Relaxed structures from a DFT study of an O vacancy near the interface of amorphous HfO2 on amorphous Al2O3

They can include metastable forms and reference structures, such as a clean host or a free molecule. Learned potentials proposed many of the starting structures, and made any amorphous part.

A periodic cell (Al104Hf80O315, charge +2), relaxed in HSE06:
499
Lattice="11 11 0 -11 11 0 0 0 23.3476" pbc="T T T"
Al -3.264 5.713 0.003
Al 3.309 18.23 0.011
O 0.822 4.623 0.123
Al 3.423 7.3 0.063
O 0.788 15.53 0.124
Hf 0.041 17.575 0.207
O 2.298 11.426 0.334
Hf -0.058 6.521 0.42
Hf 1.373 9.673 0.433
Hf -6.231 13.268 0.441
Hf 4.809 13.312 0.441
Hf 1.154 20.489 0.377
O -1.254 3.102 0.513
O 3.582 5.557 0.507
O -1.298 14.082 0.549
O 3.787 16.551 0.534
O 7.191 7.325 0.569
O -8.59 11.14 0.584
O -3.992 7.213 0.664
Hf -2.786 12.81 0.774
Hf 8.225 12.865 0.786
O 1.796 7.622 0.925
Hf -6.533 10.026 0.986
Hf 4.634 10.062 0.961
O -1.09 8.111 1.122
Hf -3.049 8.938 1.053
Hf 8.127 8.985 1.08
O -0.88 19.309 1.125
O 1.731 18.604 1.16
O -6.609 7.904 1.338
O 4.507 7.822 1.384
O -2.419 10.944 1.423
O 8.63 11.016 1.469
O -3.516 4.968 1.615
O -3.563 16.035 1.588
O 0.993 1.922 1.694
O 1.1 13.123 1.704
O 6.365 9.832 1.835
O -4.722 9.856 1.809
Hf 5.34 5.822 1.902
Hf -5.64 5.868 1.858
O 4.383 12.042 1.921
O -5.977 14.783 1.924
O -0.835 5.532 2.036
O -6.582 12.145 2.011
O 5.079 14.749 1.95
O -0.812 16.729 1.998
Hf 0.066 3.706 2.221
Hf 0.065 14.881 2.187
O 3.103 9.897 2.271
O 0.607 10.086 2.25
O 0.912 20.83 2.392
O -3.955 12.764 2.537
O 7.019 12.751 2.542
O -7.545 9.965 2.71
Hf 2.348 11.832 2.732
Hf -8.629 11.727 2.789
Hf 2.875 7.973 3.019
O 1.623 4.431 3.07
Hf -0.475 8.585 3.133
O -2.623 9.06 3.144
O 1.624 15.489 3.091
Hf 2.885 19.03 3.079
O 8.469 9.038 3.162
Hf -0.334 19.299 3.155
O 3.844 6.244 3.31
Hf -2.609 16.28 3.345
O 3.904 17.313 3.309
Hf -2.575 5.262 3.37
O 1.059 7.389 3.44
Hf -3.645 10.923 3.383
Hf 7.421 10.926 3.389
O -4.404 6.459 3.509
O -1.45 14.544 3.548
O -4.45 17.467 3.491
O -1.45 3.453 3.57
Hf -5.691 13.626 3.649
Hf 5.358 13.69 3.695
O 1.192 18.181 3.726
O -1.592 7.004 4.136
O -7.501 12.845 4.145
O 3.538 12.851 4.087
O -1.597 17.955 4.189
O -3.91 14.949 4.304
O -3.895 3.939 4.354
O -2.011 11.588 4.433
O 1.305 11.895 4.433
O 9.01 11.572 4.476
O -9.718 11.854 4.472
Hf 2.648 5.072 4.647
O -6.448 15.222 4.618
O 4.534 15.272 4.607
Hf 2.619 16.212 4.632
Hf -3.55 7.936 4.735
Hf 7.464 7.944 4.729
O -4.637 9.751 4.741
O 6.374 9.756 4.707
O 3.277 8.694 4.776
O -7.771 8.511 4.967
O -0.252 9.215 4.996
Hf -2.598 13.519 5.048
O -0.229 20.135 4.977
O -4.519 12.524 5.072
O 6.511 12.523 5.109
Hf 8.424 13.495 5.101
Hf 10.789 11.077 5.503
Hf -0.205 11.166 5.489
O 1.901 3.471 5.587
O 1.937 14.539 5.576
Hf -5.283 5.569 5.675
O -3.238 6.033 5.731
Hf -5.29 16.566 5.673
O -3.265 17.028 5.724
O 1.317 6.094 5.93
O -5.219 7.592 5.894
O 5.76 7.598 5.856
Hf -6.36 9.274 6.039
Hf 4.657 9.304 6.002
O -0.948 5.07 6.113
Hf -0.514 7.18 6.051
O -6.804 11.258 6.073
O 4.204 11.285 6.065
Hf -8.361 12.597 6.128
Hf 2.665 12.661 6.098
O 1.326 17.061 6.07
Hf -0.474 18.188 6.11
O -0.707 2.068 6.208
O -2.416 8.592 6.218
O 8.567 8.608 6.214
O -0.715 13.104 6.172
O -0.939 16.105 6.157
O 3.789 5.908 6.414
O 3.815 16.892 6.471
O -9.58 10.991 6.84
O 1.424 11.043 6.813
O -2.902 3.156 6.941
O -2.905 14.181 6.896
Hf 0.611 4.085 7.006
O -6.632 13.811 7.006
O 4.383 13.811 6.99
Hf 0.65 15.132 7.022
Hf -5.351 12.225 7.207
Hf 5.664 12.227 7.212
O 0.884 8.215 7.272
O 0.905 19.202 7.339
O -1.099 10.646 7.391
O 9.906 10.603 7.411
O -4.712 5.009 7.534
Hf -2.57 5.1 7.491
O -3.272 11.824 7.471
O 7.739 11.798 7.511
O -4.73 16.021 7.536
Hf -2.57 16.113 7.493
Hf 2.497 6.97 7.625
Hf -3.072 9.835 7.567
Hf 7.932 9.813 7.601
O -5.11 10.111 7.685
O 5.887 10.099 7.666
Hf 2.545 17.961 7.68
O 1.594 2.398 7.835
O -1.408 6.903 7.841
O -7.299 8.695 7.846
O 3.678 8.695 7.778
O 1.625 13.426 7.821
O -1.444 17.946 7.864
Hf -1.568 1.775 8.113
Hf -1.58 12.802 8.087
O 1.531 5.29 8.324
Hf 0.641 9.947 8.345
O -0.934 3.793 8.419
O -0.931 14.798 8.416
O 1.507 16.326 8.411
Hf 0.642 20.93 8.397
O -7.129 11.774 8.646
O 3.888 11.768 8.658
Hf -6.102 15.013 8.658
Hf 4.904 15.021 8.654
O -4.99 13.331 8.942
O 6.01 13.332 8.941
O 4.135 5.884 9.311
O 4.138 16.876 9.319
O -0.018 0.792 9.379
O -2.625 9.226 9.354
O 8.401 9.236 9.392
Hf -6.72 9.917 9.434
Hf 4.283 9.891 9.398
O 0.001 11.814 9.356
O -2.62 5.472 9.53
O -2.614 16.467 9.539
Hf -8.778 12.65 9.619
Hf 2.222 12.639 9.613
O 3.187 3.505 9.668
O 2.127 10.328 9.72
O 3.195 14.492 9.671
O 2.147 7.284 9.823
O -8.871 10.338 9.754
Hf -1.58 7.324 9.851
O -0.031 8.701 9.888
Hf -1.571 18.319 9.884
O 2.251 18.295 9.921
O 0.003 19.659 9.934
O -2.122 2.172 10.009
O -5.219 8.447 10.02
O 5.805 8.436 9.992
O -2.129 13.167 9.987
Hf 2.186 5.242 10.248
Hf 2.208 16.212 10.293
O -5.149 10.928 10.425
O 5.835 10.911 10.426
O 0.791 3.798 10.54
Hf -1.414 4.052 10.528
Hf -1.409 15.043 10.53
O 0.796 14.787 10.567
O -5.378 14.966 10.796
O 5.615 14.956 10.788
Hf -6.466 7.129 10.878
Hf 4.597 7.096 10.867
Hf -5.391 12.869 10.892
Hf 5.586 12.86 10.885
O -0.489 6.045 10.996
O -0.488 17.028 11.021
Hf -3.753 9.585 11.066
Hf 7.245 9.589 11.08
O -7.368 8.948 11.239
O 3.619 8.885 11.171
O -7.282 12.484 11.236
O 3.701 12.478 11.246
Hf -0.813 0.848 11.316
Hf 1.505 8.863 11.312
Hf -0.805 11.831 11.293
Hf 1.524 19.876 11.37
O -2.628 7.849 11.483
O -2.624 18.857 11.507
O 1.287 1.447 11.571
O 1.282 12.435 11.578
O -2.757 11.261 11.758
O 8.233 11.262 11.762
O -2.767 4.412 12.038
O 3.204 5.963 11.959
O -4.86 6.473 12.016
O 6.167 6.458 12.029
O 3.202 16.937 12.006
O -0.819 2.71 12.115
Al -4.495 4.73 12.052
O -0.01 10.099 12.089
O -0.833 13.685 12.104
O -2.748 15.404 12.054
Al -4.475 15.709 12.074
O -0.01 21.11 12.102
Al 0.886 3.181 12.208
Al 0.87 14.16 12.231
Al -8.26 12.201 12.721
Al 2.728 12.189 12.735
O 6.448 13.046 12.701
O -4.526 13.067 12.707
Al -0.256 6.258 12.754
O 1.109 7.44 12.79
Al -0.26 17.246 12.778
O 1.105 18.425 12.827
Al -3.514 7.299 12.966
O -4.155 9.066 12.993
O 6.825 9.062 13.001
Al -3.503 18.301 12.987
O 0.661 4.776 13.072
O 0.63 15.749 13.116
O -8.871 10.45 13.215
O 2.123 10.442 13.221
O 2.237 2.893 13.348
Al -2.878 12.303 13.328
Al 8.094 12.296 13.327
O 2.23 13.886 13.368
O -1.932 6.3 13.554
Al 2.741 6.603 13.582
O -6.748 11.634 13.633
O 4.238 11.619 13.647
O 9.818 11.72 13.65
O -1.935 17.303 13.567
Al 2.728 17.585 13.627
O -1.173 11.712 13.665
O -4.438 4.564 13.842
Al 0.333 10.643 13.865
O -4.42 15.549 13.863
Al 0.334 21.653 13.867
Al -2.647 4.505 13.954
O -7.478 8.179 13.985
O 3.545 8.181 13.971
Al -2.629 15.511 13.981
Al -7.415 10.004 14.249
Al -5.37 12.526 14.195
Al 5.612 12.515 14.199
O -2.399 2.772 14.276
Al 3.566 10.002 14.271
O -2.367 13.777 14.296
O 4.388 5.843 14.462
O -3.985 11.443 14.52
O 7.004 11.437 14.525
O 4.356 16.847 14.457
Al 1.512 4.085 14.655
O -4.258 7.28 14.727
O 6.747 7.287 14.744
Al -4.177 9.677 14.659
Al 6.811 9.672 14.671
Al 1.501 15.066 14.685
O 0.848 1.169 14.885
Al -0.796 2.093 14.877
O 0.857 12.175 14.883
Al -0.782 13.086 14.91
O 1.972 5.832 15.011
Al -6.126 7.511 15.004
Al 4.883 7.507 15.005
Al -5.618 15.581 15.137
Al 5.352 15.582 15.102
O 1.935 16.816 15.074
O -0.2 9.607 15.198
O -0.207 20.614 15.19
O -0.198 3.785 15.272
O -5.835 9.472 15.274
O 5.157 9.475 15.302
O -5.765 13.752 15.426
O 5.203 13.776 15.384
O -0.185 14.785 15.359
O -2.794 9.155 15.633
O 8.204 9.156 15.629
O -2.599 5.155 15.791
O -7.911 10.816 15.764
O 3.061 10.802 15.788
O -2.585 16.176 15.803
O 2.397 3.166 15.945
Al -2.821 7.29 15.883
Al -2.815 18.283 15.901
Al -8.814 12.335 16.012
Al 2.169 12.328 16.044
O 2.383 14.175 15.996
O -1.055 7.05 16.208
O -1.046 18.062 16.216
Al 9.302 10.404 16.333
O -1.342 12.181 16.324
O 9.616 12.199 16.292
Al -0.782 5.157 16.366
Al -1.686 10.387 16.364
Al -0.774 16.168 16.438
Al 0.038 8.421 16.477
Al 0.027 19.441 16.484
O -6.736 7.293 16.659
O 4.275 7.327 16.668
Al 2.308 6.247 16.75
Al 2.259 17.249 16.804
O -5.144 15.89 16.869
O 5.792 15.855 16.863
Al -6.701 10.31 17.017
Al 4.317 10.305 17.019
O 1.604 7.894 17.128
O 1.593 18.914 17.139
O 0.762 5.42 17.174
Al -5.464 13.347 17.194
Al 5.483 13.396 17.159
Al -3.438 4.669 17.303
Al -3.38 15.646 17.332
O -5.625 11.656 17.444
O 5.279 11.724 17.354
O -3.735 13.831 17.37
O 7.23 13.851 17.353
O 0.703 16.489 17.356
O -3.693 7.119 17.457
Al 8.493 12.651 17.539
O -3.675 18.155 17.492
O -0.639 9.659 17.629
O -2.986 10.973 17.606
O 8.003 10.972 17.602
Al -2.461 12.641 17.567
O -0.656 20.704 17.608
Al 2.622 3.361 17.719
O -8.428 12.534 17.712
O 3.219 5.134 17.814
Al -5.434 7.596 17.793
Al 5.579 7.618 17.801
O 2.43 12.539 17.761
Al 2.488 14.377 17.787
O -1.33 4.387 17.936
O 3.143 16.156 17.907
O -5.562 9.301 17.999
O 5.502 9.334 18.037
O -1.441 15.397 17.963
O -8.095 10.091 18.201
O 2.915 10.063 18.217
Al 4.899 4.972 18.436
O -6.549 14.158 18.405
O 4.371 14.153 18.418
Al 4.85 15.964 18.434
Al -4.254 10.327 18.612
Al 2.064 8.639 18.67
Al 6.862 10.252 18.688
Al 2.066 19.675 18.663
Al 0.254 4.917 18.825
O 1.239 3.47 18.866
O -3.358 5.121 19.029
O 1.12 14.521 18.963
Al 0.127 16.032 19.029
O -1.859 2.071 19.097
O -1.861 13.056 19.144
O -3.45 16.102 19.08
O -5.738 6.559 19.153
O 5.271 6.594 19.175
Al -3.046 6.985 19.246
Al -8.338 11.547 19.244
Al -0.316 21.403 19.201
Al -0.334 10.308 19.256
Al 2.652 11.516 19.255
Al -3.047 17.959 19.272
O -3.483 8.876 19.419
O 7.65 8.864 19.501
O -10.161 11.672 19.529
O -1.331 17.852 19.535
Al -2.129 3.871 19.554
O 1.232 6.212 19.57
O -1.358 6.914 19.605
O 0.824 11.586 19.6
Al -2.215 14.833 19.592
O 0.628 8.903 19.719
O 0.633 19.996 19.659
O 3.013 18.95 19.924
O 3.023 7.988 19.97
O 1.075 17.256 19.963
O -4.347 11.455 20.095
O 6.729 11.453 20.08
Al 0.955 2.343 20.2
Al 0.955 13.278 20.209
O 5.362 15.43 20.247
Al 0.096 7.337 20.336
O -1.66 10.728 20.303
O -8.287 13.041 20.306
O 2.716 13.013 20.305
O -5.8 15.496 20.32
O 9.457 10.813 20.37
Al 3.959 14.226 20.387
Al -0.041 18.561 20.431
O -0.627 4.182 20.509
O -7.277 10.694 20.537
O 3.806 10.715 20.514
Al -2.759 12.269 20.503
Al 8.29 12.313 20.505
Al -7.136 14.298 20.494
O -0.763 15.187 20.572
Al 2.665 17.351 20.743
Al 2.509 6.414 20.787
O -3.24 14.027 20.824
O 7.883 14.083 20.839
Al -5.327 6.098 20.965
Al 5.62 6.138 20.99
O -3.807 6.996 20.956
O -3.816 17.993 21.001
Al -3.864 8.732 21.114
Al -7.085 8.927 21.121
Al 3.958 8.996 21.106
O 2.997 15.592 21.095
Al 7.252 8.734 21.205
Al -5.759 11.32 21.242
Al 5.317 11.354 21.221
O 2.787 4.656 21.278
O 5.076 13.272 21.422
O -5.414 9.408 21.5
O 5.658 9.376 21.491
O -6.003 13.32 21.487
Al -4.649 14.526 21.644
Al 6.408 14.52 21.587
O -6.704 7.01 21.694
O 4.137 6.957 21.749
O 0.524 2.433 21.949
O 0.962 6.996 21.899
Al -1.558 10.493 22.028
O 0.491 13.396 21.958
Al 9.559 10.658 22.107
O 0.026 19.083 22.142
Al -0.564 3.906 22.34
O -2.4 12.011 22.273
O 8.527 12.062 22.29
O -4.625 5.108 22.392
O -2.76 9.257 22.393
O 8.389 9.361 22.417
Al -0.636 14.881 22.372
O -4.679 16.137 22.427
O 1.943 17.405 22.41
O -0.008 10.053 22.541
O -1.578 5.563 22.744
O -1.578 16.526 22.733
O -7.925 9.003 22.769
O 3.282 9.092 22.817
O -10.91 10.973 22.887
Al 2.566 15.707 22.876
Al 2.532 4.419 23.033
O -5.808 11.396 23.024
O 5.286 11.417 23.002
O 2.996 14.002 23.229
Al 1.326 1.501 23.305
Al 1.556 12.97 23.319
O -8.136 13.726 23.291
O -4.318 13.734 23.272
O 6.692 13.763 23.259
Al -3.251 16.762 23.317

A periodic cell (Al104Hf80O315, charge +1, net moment 1 μB), relaxed in HSE06:
499
Lattice="11 11 0 -11 11 0 0 0 23.3476" pbc="T T T"
Al -3.256 5.705 0
Al 3.313 18.222 0.008
O 0.781 15.53 0.117
O 0.745 4.526 0.151
Hf 0.044 17.585 0.224
Hf 0.001 6.539 0.259
Hf 1.054 9.493 0.283
Hf -6.286 13.319 0.43
Hf 4.758 13.307 0.417
Hf 1.175 20.539 0.353
O -1.327 3.066 0.513
O 3.729 5.472 0.53
O -8.595 11.197 0.535
O -1.298 14.077 0.529
O 3.777 16.524 0.525
O 7.122 7.284 0.595
O -3.962 7.208 0.671
Hf -2.801 12.824 0.8
Hf 8.162 12.833 0.776
Hf 4.548 9.98 0.893
Hf -6.51 10.035 0.972
O 1.683 7.669 1.129
O -1.043 8.169 1.142
Hf -3.02 8.916 1.092
Hf 8.057 8.96 1.097
O -0.955 19.25 1.145
O 1.724 18.636 1.153
O 4.417 7.798 1.321
O -6.6 7.882 1.334
O -2.428 10.953 1.454
O 8.562 10.992 1.487
O -3.549 4.95 1.602
O -3.535 16.006 1.577
O 1.006 1.967 1.686
O 4.113 11.998 1.73
O 1.116 13.061 1.656
O -4.717 9.845 1.822
O 6.278 9.807 1.837
Hf -5.649 5.848 1.858
Hf 5.338 5.829 1.85
O -5.931 14.764 1.95
O -0.844 5.614 1.999
O -6.602 12.169 1.992
O 5.035 14.728 1.962
O -0.807 16.676 1.997
Hf 0.067 3.774 2.163
O 0.598 10.039 2.203
Hf 0.071 14.842 2.166
O 3.1 9.884 2.269
O 0.858 20.883 2.351
O 6.869 12.699 2.499
O -7.593 9.968 2.646
O -3.933 12.764 2.593
Hf 2.273 11.743 2.728
Hf -8.647 11.754 2.767
Hf 2.881 7.965 2.995
O 1.603 4.456 3.084
Hf -0.403 8.456 3.13
O 1.619 15.472 3.086
Hf 2.889 19.026 3.058
Hf -0.346 19.35 3.146
O -2.591 9.045 3.166
O 8.433 9.046 3.168
Hf -2.571 5.271 3.329
O 3.884 6.253 3.32
Hf -2.591 16.278 3.32
O 3.891 17.302 3.304
Hf -3.617 10.908 3.384
Hf 7.379 10.923 3.388
O -1.466 3.483 3.534
O -4.403 6.466 3.505
O -1.449 14.513 3.53
O -4.41 17.471 3.491
O 1.134 7.329 3.671
Hf -5.694 13.634 3.659
Hf 5.34 13.71 3.726
O 1.179 18.219 3.705
O -7.505 12.838 4.142
O 3.558 12.782 4.054
O -1.588 6.983 4.163
O -1.59 17.965 4.176
O -3.897 3.952 4.341
O -3.902 14.971 4.325
O 8.987 11.607 4.45
O -2.02 11.59 4.469
O -9.729 11.869 4.458
O 1.282 11.908 4.454
Hf 2.635 5.117 4.638
O -6.467 15.221 4.633
O 4.52 15.283 4.629
Hf 2.606 16.209 4.625
Hf -3.536 7.935 4.746
Hf 7.463 7.941 4.734
O 3.315 8.751 4.742
O -4.627 9.757 4.747
O 6.389 9.771 4.752
O -7.756 8.544 4.933
O -0.263 9.21 4.975
O -0.247 20.167 4.972
O -4.53 12.557 5.128
O 6.514 12.553 5.125
Hf -2.603 13.527 5.053
Hf 8.43 13.529 5.097
Hf -0.223 11.144 5.496
Hf 10.774 11.108 5.487
O 1.912 3.496 5.591
O 1.944 14.533 5.571
Hf -5.289 5.585 5.69
Hf -5.283 16.569 5.653
O -3.251 6.044 5.757
O -3.259 17.054 5.758
O -5.221 7.602 5.896
O 5.755 7.6 5.85
O 1.32 6.053 6.02
Hf -6.358 9.286 6.034
Hf 4.657 9.308 6.005
O -0.949 5.074 6.122
Hf -0.477 7.18 6.059
O -6.809 11.268 6.087
O 4.209 11.296 6.09
Hf -8.364 12.618 6.116
Hf 2.657 12.644 6.083
O -0.947 16.093 6.144
O 1.311 17.063 6.053
Hf -0.497 18.187 6.093
O -0.712 2.085 6.202
O -2.413 8.596 6.233
O 8.58 8.602 6.226
O -0.708 13.107 6.185
O 3.798 5.93 6.421
O 3.804 16.918 6.467
O -9.59 11.014 6.829
O 1.429 11.033 6.815
O -2.9 3.176 6.947
O -2.899 14.177 6.912
Hf 0.63 4.117 7.021
O -6.643 13.812 7.022
O 4.387 13.826 6.997
Hf 0.644 15.122 7.01
Hf -5.343 12.236 7.2
Hf 5.67 12.243 7.216
O 0.917 8.216 7.284
O 0.893 19.214 7.317
O -1.091 10.639 7.401
O 9.903 10.623 7.406
O -4.72 5.025 7.55
Hf -2.565 5.117 7.497
O -3.265 11.822 7.498
O 7.741 11.816 7.519
O -4.736 16.011 7.524
Hf -2.576 16.112 7.493
Hf -3.071 9.836 7.579
Hf 7.93 9.828 7.59
Hf 2.529 6.96 7.661
O -5.112 10.117 7.691
O 5.89 10.115 7.687
Hf 2.522 17.971 7.669
O 1.599 2.415 7.842
O -7.309 8.701 7.838
O 3.686 8.702 7.794
O 1.631 13.421 7.817
O -1.383 6.913 7.85
O -1.426 17.928 7.867
Hf -1.566 1.793 8.112
Hf -1.574 12.806 8.09
O -0.924 3.805 8.43
O 1.518 5.316 8.386
Hf 0.655 9.946 8.352
O -0.925 14.805 8.423
O 1.52 16.313 8.394
Hf 0.639 20.943 8.376
O -7.128 11.777 8.669
O 3.896 11.785 8.674
Hf -6.098 15.015 8.657
Hf 4.9 15.028 8.658
O -4.987 13.335 8.947
O 6.014 13.348 8.952
O 4.137 5.886 9.313
O 4.136 16.887 9.331
O -0.012 0.803 9.381
O -2.61 9.231 9.364
O 8.387 9.236 9.381
Hf -6.718 9.916 9.427
Hf 4.291 9.91 9.405
O 0.006 11.815 9.363
O -2.609 5.487 9.541
O -2.623 16.471 9.541
Hf 2.228 12.65 9.611
Hf -8.775 12.652 9.621
O 3.189 3.508 9.681
O -8.877 10.336 9.749
O 2.135 10.337 9.728
O 3.193 14.504 9.681
Hf -1.563 7.331 9.86
O 2.222 7.299 9.89
O 0 8.69 9.9
Hf -1.58 18.325 9.876
O 2.207 18.297 9.898
O -0.015 19.681 9.922
O -2.119 2.182 10.012
O 5.794 8.446 10.009
O -5.209 8.451 10.02
O -2.12 13.174 9.996
Hf 2.201 5.232 10.282
Hf 2.201 16.229 10.286
O -5.152 10.928 10.438
O 5.845 10.927 10.436
Hf -1.406 4.06 10.535
Hf -1.412 15.054 10.53
O 0.793 3.808 10.571
O 0.79 14.804 10.568
O -5.38 14.967 10.8
O 5.62 14.972 10.803
Hf -6.444 7.126 10.883
Hf 4.557 7.124 10.874
Hf -5.393 12.872 10.894
Hf 5.595 12.875 10.894
O -0.478 6.053 11.016
O -0.494 17.044 11.022
Hf -3.746 9.594 11.069
Hf 7.247 9.598 11.08
O -7.376 8.933 11.224
O 3.633 8.934 11.211
O -7.283 12.499 11.247
Hf -0.804 0.85 11.317
Hf 1.523 8.883 11.339
Hf -0.799 11.845 11.295
O 3.71 12.494 11.252
Hf 1.513 19.872 11.346
O -2.618 7.862 11.492
O -2.633 18.861 11.502
O 1.29 1.456 11.584
O 1.286 12.449 11.579
O -2.748 11.266 11.762
O 8.246 11.267 11.772
O 3.209 5.955 12
O -4.846 6.48 12.023
O 6.145 6.473 12.032
O 3.2 16.962 12.003
O -0.823 2.711 12.121
O -2.749 4.428 12.052
Al -4.478 4.737 12.063
O -0.007 10.111 12.096
O -0.83 13.698 12.112
O -2.758 15.417 12.054
Al -4.486 15.728 12.07
O -0.001 21.117 12.109
Al 0.88 3.181 12.233
Al 0.873 14.175 12.229
Al -8.255 12.21 12.731
Al 2.736 12.204 12.735
O -4.519 13.066 12.708
O 6.466 13.066 12.709
Al -0.253 6.269 12.773
O 1.117 7.445 12.816
Al -0.263 17.259 12.778
O 1.104 18.439 12.827
Al -3.505 7.313 12.973
O -4.157 9.076 12.995
O 6.828 9.073 13.004
Al -3.516 18.309 12.982
O 0.648 4.776 13.112
O 0.635 15.766 13.112
O 2.13 10.45 13.215
O -8.869 10.477 13.242
Al -2.874 12.309 13.33
Al 8.115 12.318 13.335
O 2.236 2.9 13.375
O 2.235 13.902 13.363
O -1.929 6.324 13.567
Al 2.735 6.602 13.622
O -6.732 11.638 13.627
O -1.941 17.315 13.567
Al 2.73 17.608 13.627
O 4.246 11.635 13.65
O -1.17 11.72 13.672
O 9.832 11.736 13.667
O -4.419 4.587 13.853
Al -10.658 10.668 13.879
Al 0.34 10.656 13.869
O -4.431 15.556 13.861
Al -2.631 4.531 13.975
O -7.473 8.201 13.997
O 3.542 8.182 13.994
Al -2.638 15.519 13.975
Al -5.36 12.527 14.198
Al 5.622 12.531 14.204
O -2.374 2.797 14.293
Al -7.412 10.027 14.265
Al 3.574 10.01 14.266
O -2.369 13.786 14.296
O 4.369 5.841 14.493
O -3.975 11.446 14.527
O 7.017 11.454 14.527
O 4.367 16.866 14.459
Al 1.511 4.093 14.683
O -4.253 7.301 14.735
O 6.744 7.285 14.742
Al -4.169 9.678 14.664
Al 6.82 9.689 14.669
Al 1.512 15.078 14.679
O 0.853 1.194 14.912
Al -0.786 2.11 14.912
O 0.864 12.185 14.882
Al -0.778 13.098 14.909
Al -6.12 7.527 15.01
Al 4.887 7.51 15.021
O 1.945 5.842 15.069
Al -5.621 15.58 15.143
Al 5.371 15.608 15.112
O 1.944 16.828 15.07
O -0.185 9.619 15.204
O -0.194 20.626 15.203
O -0.177 3.804 15.347
O -5.828 9.493 15.29
O 5.165 9.487 15.297
O -0.174 14.792 15.346
O -5.762 13.754 15.429
O 5.215 13.803 15.377
O -2.779 9.159 15.627
O 8.213 9.158 15.62
O -2.583 5.188 15.801
O 3.063 10.805 15.779
O -7.884 10.863 15.776
O -2.586 16.177 15.796
Al -2.8 7.284 15.884
Al -2.805 18.28 15.888
O 2.403 3.211 15.988
Al 2.183 12.336 16.041
Al -8.807 12.368 16.035
O 2.392 14.185 15.988
O -1.029 7.064 16.21
O -1.036 18.061 16.198
Al 9.31 10.402 16.34
O -1.344 12.194 16.323
O 9.617 12.198 16.306
Al -0.757 5.179 16.438
Al -1.681 10.398 16.352
Al -0.769 16.163 16.428
Al 0.052 8.438 16.494
Al 0.032 19.441 16.491
O -6.714 7.317 16.666
O 4.306 7.329 16.687
Al 2.286 6.255 16.804
Al 2.258 17.254 16.803
O -5.143 15.863 16.883
O 5.821 15.87 16.869
Al -6.67 10.319 17.018
Al 4.342 10.315 16.998
O 1.624 7.917 17.142
Al 5.495 13.416 17.149
O 1.604 18.92 17.139
Al -5.471 13.37 17.202
Al -3.396 4.673 17.324
O 0.736 5.498 17.343
O 5.289 11.743 17.305
Al -3.361 15.642 17.337
O 0.703 16.502 17.349
O -3.734 13.828 17.403
O 7.241 13.856 17.36
O -3.67 7.139 17.466
O -5.64 11.686 17.466
O -3.647 18.152 17.486
O -0.644 9.683 17.624
O -2.975 10.974 17.612
O 8.008 10.962 17.607
Al -2.453 12.642 17.581
Al 8.491 12.644 17.551
O -0.659 20.693 17.62
O -8.493 12.564 17.74
Al 2.549 3.399 17.779
Al -5.41 7.608 17.796
Al 5.615 7.624 17.81
O 2.454 12.548 17.753
Al 2.51 14.386 17.777
O 3.201 5.176 17.9
O -1.429 15.353 17.931
O 3.163 16.167 17.889
O -1.387 4.394 17.953
O -5.523 9.316 18.009
O 5.526 9.344 18.019
O -8.077 10.09 18.186
O 2.959 10.078 18.202
O -6.584 14.165 18.418
O 4.383 14.165 18.409
Al 4.869 15.976 18.434
Al 4.913 4.98 18.45
Al -4.213 10.317 18.644
Al 2.121 8.659 18.67
Al 6.88 10.235 18.7
Al 2.087 19.674 18.665
O 1.181 3.541 18.946
O 1.14 14.548 18.947
Al 0.169 5.027 19.013
Al 0.136 16.062 19.028
O -1.867 2.05 19.111
O -3.382 5.13 19.058
O -3.386 16.106 19.078
O -5.723 6.573 19.156
O 5.333 6.583 19.174
Al -3.02 6.991 19.249
Al -0.302 10.355 19.226
Al -8.325 11.529 19.241
O -1.821 13.016 19.16
Al -0.314 21.393 19.215
Al 2.679 11.515 19.254
Al -3.005 17.952 19.272
O -3.433 8.888 19.45
O -1.311 6.933 19.516
O 7.639 8.843 19.515
O -10.152 11.652 19.541
O -1.28 17.861 19.487
Al -2.175 3.845 19.566
O 0.847 11.622 19.566
Al -2.181 14.816 19.584
O 0.693 8.981 19.671
O 0.657 19.999 19.663
O 3.058 7.922 19.935
O 3.04 18.957 19.927
O 1.096 6.256 19.957
O 1.109 17.274 19.95
O -4.276 11.432 20.124
O 6.713 11.429 20.078
Al 0.997 2.319 20.203
Al 0.974 13.301 20.178
O 5.353 15.439 20.249
O -8.254 13.008 20.288
O 2.729 13.013 20.293
O -5.646 15.441 20.268
Al -0.011 7.561 20.44
O -1.538 10.696 20.408
O 9.443 10.783 20.375
Al -7.031 14.229 20.393
Al 3.96 14.232 20.383
Al -0.016 18.564 20.434
O -0.728 4.216 20.545
O -7.23 10.679 20.516
O 3.802 10.664 20.515
Al 8.271 12.285 20.51
O -0.75 15.25 20.543
Al -2.688 12.242 20.553
Al 2.675 6.323 20.773
O 7.839 14.042 20.831
Al 2.687 17.358 20.751
O -3.143 14.008 20.868
Al -5.304 6.103 20.96
Al 5.713 6.093 20.983
O -3.781 7.003 20.96
O -3.735 17.969 21.014
O 2.976 4.553 21.121
Al -3.836 8.737 21.143
Al -7.055 8.931 21.125
Al 3.968 8.91 21.128
O 2.992 15.591 21.092
Al 7.239 8.709 21.224
Al 5.3 11.322 21.226
Al -5.727 11.329 21.25
O -5.937 13.267 21.425
O 5.062 13.266 21.415
O -5.388 9.408 21.53
O 5.654 9.368 21.541
Al -4.6 14.488 21.627
Al 6.388 14.514 21.595
O -6.689 7.007 21.697
O 4.31 6.967 21.708
O 0.493 2.425 21.919
O 0.44 13.433 21.895
Al -1.507 10.458 22.143
Al 9.535 10.625 22.116
O 0.023 19.085 22.145
O 0.022 8.116 22.157
O -2.38 11.978 22.323
O 8.486 12.023 22.293
Al -0.651 14.905 22.348
Al -0.63 3.867 22.354
O -4.618 5.112 22.382
O 1.914 6.376 22.419
O -2.758 9.262 22.437
O 8.367 9.331 22.441
O -4.616 16.09 22.41
O 1.948 17.405 22.411
O -1.59 5.534 22.725
O -1.567 16.54 22.73
O -7.901 9.012 22.771
O 3.133 8.992 22.772
Al 2.497 4.591 22.894
O -10.946 10.955 22.884
Al 2.546 15.681 22.867
O -5.834 11.422 23.028
O 5.256 11.406 22.997
Al 1.478 12.91 23.244
O -8.161 13.833 23.234
O 2.936 13.942 23.177
Al 1.374 1.603 23.294
Al 3.297 7.183 23.339
O 1.855 11.232 23.297
O -4.339 13.701 23.277
O 6.659 13.764 23.255
Al -3.238 16.752 23.316
